Relaxed point defects in AlInN2 (Pmc21)

Each is one defect in a periodic cell, named by the atoms that it adds and removes. Nearby atoms may have rearranged, and its site needn't be the most stable one. Unless it was free, the lattice is the bulk crystal's, which may come from another functional.

One N vacancy (Al16In16N31), relaxed in r2SCAN:
63
Lattice="-6.5874 5.7712 5.372 -6.5874 5.7712 -5.372 -6.5874 -5.7712 -5.372" pbc="T T T"
N -11.525 -1.085 -8.568
Al -9.88 -1.948 -8.057
In -11.722 1.061 -8.103
N -9.871 -2.116 -6.178
N -16.465 3.664 -6.184
N -9.885 3.664 -6.184
N -13.175 3.676 -6.15
N -11.534 1.102 -5.884
N -8.237 1.097 -5.891
In -11.529 -1.013 -5.411
In -8.242 -1 -5.385
Al -13.175 1.957 -5.359
Al -9.886 1.96 -5.389
In -18.118 4.735 -5.371
In -8.232 4.735 -5.371
In -14.843 4.769 -5.356
In -11.507 4.769 -5.356
N -13.175 2.105 -3.471
N -9.879 2.126 -3.505
N -6.587 2.115 -3.503
N -11.518 -1.125 -3.218
N -8.22 -1.097 -3.199
N -4.955 -1.097 -3.199
N -14.82 4.682 -3.186
N -11.53 4.682 -3.186
N -8.237 4.686 -3.196
Al -9.867 -1.974 -2.686
Al -3.308 -1.974 -2.686
In -11.504 0.985 -2.748
In -8.238 1.047 -2.684
In -4.937 1.047 -2.684
Al -13.175 3.823 -2.698
Al -9.882 3.824 -2.685
Al -6.587 3.818 -2.696
In -14.861 6.795 -2.701
In -11.489 6.795 -2.701
In -8.041 6.833 -2.731
Al -6.587 -1.79 -2.598
N -6.587 3.649 -0.816
N -13.175 3.673 -0.801
N -9.891 3.655 -0.806
N -13.175 9.429 -0.817
N -11.536 1.081 -0.528
N -8.247 1.102 -0.495
N -4.928 1.102 -0.495
N -1.639 1.081 -0.528
N -11.525 6.868 -0.519
N -8.228 6.873 -0.512
Al -13.175 1.926 -0.242
Al -9.9 1.963 0.006
Al -6.587 1.96 0.01
Al -3.275 1.963 0.006
In -11.521 4.771 -0.013
In -8.233 4.758 -0.039
Al -13.175 7.729 -0.012
Al -9.876 7.731 -0.017
N -9.976 2.089 1.891
N -6.587 2.092 1.888
N -3.199 2.089 1.891
N -9.884 7.897 1.867
N -8.245 4.647 2.154
In -8.259 6.756 2.624
Al -6.587 3.798 2.676
